Trigonal Rb2Zn2AsP from first principles

Rb2Zn2AsP was modelled from RbZnP (P63/mmc; itself a constructed crystal) by making a 2 + 2 superlattice of P and As (0001) planes (on the ordered crystal's own axes).

Method
The geometry is from PBEsol (VASP, 450 eV cutoff) under symmetry constraints. Values from the hybrid HSE06 (VASP) and the machine-learned potential PET-MAD-S 1.6+D3(BJ) follow a separate relaxation.

Computing times, on virtual CPUs of a shared Intel Xeon server
Method | k-points | One run
PBEsol (VASP) | 7×7×1 | not given
r2SCAN (GPAW) | 7×7×1 | 3 min on 4 CPUs
HSEsol (VASP) | 4×4×1 | not given
HSE06 (VASP) | 4×4×1 | not given
PET-MAD-S 1.6+D3(BJ) | n/a | under 1 s on 1 CPU
One run is the wall time to compute the 12-atom cell from scratch, at fixed geometry with those k-points, plus any analysis of its bands, orbitals and charges, which differs between methods. Semilocal runs correct the energies, forces and stresses of HSEsol (VASP) and HSE06 (VASP) for a coarse k-mesh, and a single run's time leaves them out.

The formation energy's elemental references include orthorhombic P. The HSE06 k-mesh is coarse, which can put its gap about 0.05 eV off.

Structure
The crystal is trigonal (P-3m1). Its primitive cell in fractional coordinates:
a, b, c = 4.143, 4.143, 21.523 Å; α, β, γ = 90°, 90°, 120°
As 0.3333 0.6667 0.3734
As 0.6667 0.3333 0.6266
P 0.3333 0.6667 0.8766
P 0.6667 0.3333 0.1234
Zn 0.3333 0.6667 0.1234
Zn 0.3333 0.6667 0.6266
Zn 0.6667 0.3333 0.3734
Zn 0.6667 0.3333 0.8766
Rb 0 0 0
Rb 0 0 0.5
Rb 0 0 0.2469
Rb 0 0 0.7531

Properties
Property | PBEsol | HSE06 | PET-MAD-S 1.6+D3(BJ)
Band gap (eV) | 0.37 | 1.08 | n/a
Formation energy (eV/atom) | −0.406 | −0.500 | −0.574
Volume per atom (Å³) | 26.66 | 27.75 | 26.46
Bulk modulus (GPa) | 37 | n/a | 39
Harmonic-mean electron mass (m_e) | 0.070 | 0.135 | n/a
Harmonic-mean hole mass (m_e) | 0.11 | 0.18 | n/a

In PBEsol the gap is direct in this ordered cell; the valence edge is mainly As p and Zn p; the conduction edge is mainly Zn s, As s and P s.

Stability
At 0 K, PBEsol finds no imaginary vibration at the zone centre.